Relaxed structures: Im-3m Ta(110) on I4/mmm Dy2O2Te(101)

13 cells of Ta(110) on 4 of Dy2O2Te(101), with [1-1-5] along [13-1]; the film is strained by +2.1% and −0.7% in the plane and −0.8% along its normal. The learned potential PET-MAD placed the film on the substrate, for up to three pairs of terminations. DFT then relaxed up to 6 Å on each side of the interface, with the rest of the substrate held and the rest of the film rigid, and the same atoms of each slab alone.

The interface (Dy48O48Ta65Te24), relaxed in r2SCAN+rVV10:
185
Lattice="-5.8478 6.4844 0 -9.7463 -6.4844 0 0 0 46.08" pbc="T T F"
Dy -9.745 -4.914 6.924
O -11.695 -3.951 6.926
O -7.797 -3.951 6.926
Dy -11.694 1.57 6.924
Dy -7.796 1.57 6.924
Dy -3.897 1.57 6.924
O -9.746 2.534 6.926
O -5.847 2.534 6.926
Te -13.647 -0.757 7.901
Te -9.748 -0.757 7.901
Te -5.85 -0.757 7.901
Te -1.952 -0.757 7.901
O -9.746 -4.213 8.9
O -11.695 2.271 8.9
O -7.797 2.271 8.9
O -3.898 2.271 8.9
Dy -11.696 -3.167 9.093
Dy -7.797 -3.167 9.093
Dy -9.746 3.317 9.093
Dy -5.848 3.317 9.093
Dy -9.746 -5.839 10.441
Dy -11.695 0.646 10.441
Dy -7.797 0.646 10.441
Dy -3.898 0.646 10.441
O -7.797 -4.75 10.713
O -9.746 1.734 10.713
O -5.847 1.734 10.713
O -1.949 1.734 10.713
Te -13.645 -1.797 11.648
Te -9.746 -1.797 11.648
Te -5.848 -1.797 11.648
Te -7.797 4.688 11.648
O -9.746 -5.332 12.578
O -11.696 1.152 12.578
O -7.797 1.152 12.578
O -3.898 1.152 12.578
Dy -11.696 -4.297 12.904
Dy -7.797 -4.297 12.904
Dy -9.746 2.188 12.904
Dy -5.848 2.188 12.904
Dy -11.696 -0.469 14.11
Dy -7.797 -0.469 14.11
Dy -3.898 -0.469 14.11
Dy -5.848 6.016 14.11
O -13.645 0.567 14.437
O -9.746 0.567 14.437
O -5.848 0.567 14.437
O -1.949 0.567 14.437
Te -9.746 -2.969 15.366
Te -5.848 -2.969 15.366
Te -7.797 3.516 15.366
Te -3.898 3.516 15.366
O -11.696 -0.019 16.296
O -7.797 -0.019 16.296
O -3.898 -0.019 16.296
O -5.848 6.465 16.296
Dy -13.645 1.016 16.622
Dy -9.746 1.016 16.622
Dy -5.848 1.016 16.622
Dy -1.949 1.016 16.622
Dy -11.696 -1.641 17.829
Dy -7.797 -1.641 17.829
Dy -3.898 -1.641 17.829
Dy -5.848 4.844 17.829
O -13.645 -0.605 18.155
O -9.746 -0.605 18.155
O -5.848 -0.605 18.155
O -1.949 -0.605 18.155
Te -9.746 -4.141 19.084
Te -11.696 2.344 19.084
Te -7.797 2.344 19.084
Te -3.898 2.344 19.084
O -11.696 -1.191 20.014
O -7.797 -1.191 20.014
O -3.898 -1.191 20.014
O -5.848 5.293 20.014
Dy -13.645 -0.156 20.34
Dy -9.746 -0.156 20.34
Dy -5.848 -0.156 20.34
Dy -1.949 -0.156 20.34
Dy -11.696 -2.812 21.547
Dy -7.797 -2.812 21.547
Dy -9.746 3.672 21.547
Dy -5.848 3.672 21.547
O -13.645 -1.777 21.873
O -9.746 -1.777 21.873
O -5.848 -1.777 21.873
O -7.797 4.707 21.873
Te -9.718 -5.286 22.83
Te -11.63 1.226 22.793
Te -3.897 1.168 22.97
Te -7.776 1.159 23.062
O -11.722 -2.314 23.727
O -3.886 -2.316 23.718
O -7.782 -2.287 23.758
O -5.863 4.161 23.762
Dy -9.794 -1.251 23.951
Dy -5.829 -1.264 23.979
Dy -1.925 -1.258 24.026
Dy -13.646 -1.24 24.028
Dy -9.782 2.551 25.198
Dy -7.832 -3.803 25.443
Dy -5.833 2.604 25.41
Dy -11.692 -3.826 25.492
O -9.776 -2.791 25.493
O -5.775 -2.794 25.603
O -7.888 3.623 25.615
O -3.903 3.665 25.568
Te -11.842 0.41 26.568
Te -9.779 -6.162 26.676
Te -3.895 0.39 27.102
Dy -9.794 -1.691 27.4
O -7.948 -2.911 27.533
O -5.776 3.171 27.55
O -11.618 -2.959 27.632
Dy -13.655 -2.019 27.641
Dy -5.993 -1.877 27.607
Dy -7.677 4.468 27.648
Te -7.975 0.788 27.682
O -9.887 3.744 28.587
Ta -5.719 2.304 29.512
Ta -8.138 -3.143 29.674
Ta -9.491 -5.621 29.782
Ta -11.172 -2.595 29.863
Ta -4.01 -0.96 29.947
Ta -12.469 0.437 29.856
Ta -2.76 1.497 29.911
Ta -8.487 2.593 29.999
Ta -5.42 -3.513 30.114
Ta -9.759 -0.058 30.057
Ta -6.885 -0.404 30.174
Ta -4.163 4.555 30.41
Ta -7.036 5.04 30.371
Ta -7.484 -4.503 32.206
Ta -10.292 -4.012 32.188
Ta -8.989 -1.548 32.245
Ta -4.849 0.536 32.194
Ta -6.176 -2.002 32.32
Ta -11.81 -1.019 32.271
Ta -2.001 0.091 32.315
Ta -7.697 1.011 32.292
Ta -10.532 1.454 32.286
Ta -3.382 2.95 32.316
Ta -6.3 3.437 32.33
Ta -9.198 4.02 32.329
Ta -14.708 -0.42 32.365
Ta -9.604 -5.484 34.585
Ta -5.406 -3.489 34.585
Ta -8.255 -2.99 34.585
Ta -11.104 -2.491 34.585
Ta -4.057 -0.995 34.585
Ta -6.905 -0.496 34.585
Ta -9.754 0.003 34.585
Ta -12.603 0.502 34.585
Ta -2.707 1.499 34.585
Ta -5.556 1.998 34.585
Ta -8.405 2.497 34.585
Ta -4.207 4.492 34.585
Ta -7.055 4.991 34.585
Ta -7.501 -4.485 36.933
Ta -10.35 -3.986 36.933
Ta -6.152 -1.991 36.933
Ta -9 -1.492 36.933
Ta -11.849 -0.993 36.933
Ta -14.698 -0.494 36.933
Ta -1.953 0.004 36.933
Ta -4.802 0.503 36.933
Ta -7.651 1.002 36.933
Ta -10.5 1.501 36.933
Ta -3.453 2.997 36.933
Ta -6.302 3.496 36.933
Ta -9.15 3.995 36.933
Ta -9.594 -5.481 39.117
Ta -5.396 -3.486 39.117
Ta -8.245 -2.987 39.117
Ta -11.094 -2.488 39.117
Ta -4.046 -0.992 39.117
Ta -6.895 -0.493 39.117
Ta -9.744 0.006 39.117
Ta -12.593 0.505 39.117
Ta -2.697 1.502 39.117
Ta -5.546 2.001 39.117
Ta -8.395 2.5 39.117
Ta -4.196 4.495 39.117
Ta -7.045 4.994 39.117

The strained slab of Im-3m Ta(110) alone (Ta65), relaxed in r2SCAN+rVV10:
65
Lattice="-5.8478 6.4844 0 -9.7463 -6.4844 0 0 0 22.4" pbc="T T F"
Ta -9.618 -5.491 6.673
Ta -5.42 -3.495 6.673
Ta -8.269 -2.997 6.673
Ta -11.117 -2.498 6.673
Ta -4.071 -1.002 6.673
Ta -6.919 -0.503 6.673
Ta -9.768 -0.004 6.673
Ta -12.617 0.495 6.673
Ta -2.721 1.492 6.673
Ta -5.57 1.992 6.673
Ta -8.419 2.49 6.673
Ta -4.22 4.485 6.673
Ta -7.069 4.984 6.673
Ta -7.52 -4.493 8.886
Ta -10.369 -3.995 8.886
Ta -6.17 -1.999 8.886
Ta -9.019 -1.501 8.885
Ta -11.868 -1.002 8.885
Ta -14.717 -0.503 8.885
Ta -1.972 -0.004 8.885
Ta -4.821 0.495 8.885
Ta -7.67 0.994 8.886
Ta -10.519 1.492 8.885
Ta -3.471 2.989 8.886
Ta -6.32 3.488 8.885
Ta -9.169 3.986 8.885
Ta -9.622 -5.492 11.201
Ta -5.423 -3.497 11.201
Ta -8.272 -2.998 11.201
Ta -11.121 -2.499 11.201
Ta -4.074 -1.003 11.201
Ta -6.923 -0.504 11.201
Ta -9.772 -0.005 11.201
Ta -12.62 0.493 11.201
Ta -2.724 1.491 11.201
Ta -5.573 1.99 11.201
Ta -8.422 2.489 11.201
Ta -4.224 4.484 11.201
Ta -7.073 4.983 11.201
Ta -7.518 -4.493 13.549
Ta -10.367 -3.994 13.549
Ta -6.169 -1.999 13.549
Ta -9.018 -1.5 13.549
Ta -11.867 -1.002 13.549
Ta -14.716 -0.503 13.549
Ta -1.97 -0.004 13.549
Ta -4.819 0.495 13.549
Ta -7.668 0.994 13.549
Ta -10.517 1.492 13.549
Ta -3.47 2.989 13.549
Ta -6.319 3.488 13.549
Ta -9.168 3.986 13.549
Ta -9.612 -5.489 15.733
Ta -5.413 -3.494 15.733
Ta -8.262 -2.995 15.733
Ta -11.111 -2.497 15.733
Ta -4.064 -1 15.733
Ta -6.913 -0.501 15.733
Ta -9.761 -0.003 15.733
Ta -12.61 0.496 15.733
Ta -2.714 1.494 15.733
Ta -5.563 1.993 15.733
Ta -8.412 2.491 15.733
Ta -4.214 4.487 15.733
Ta -7.063 4.985 15.733
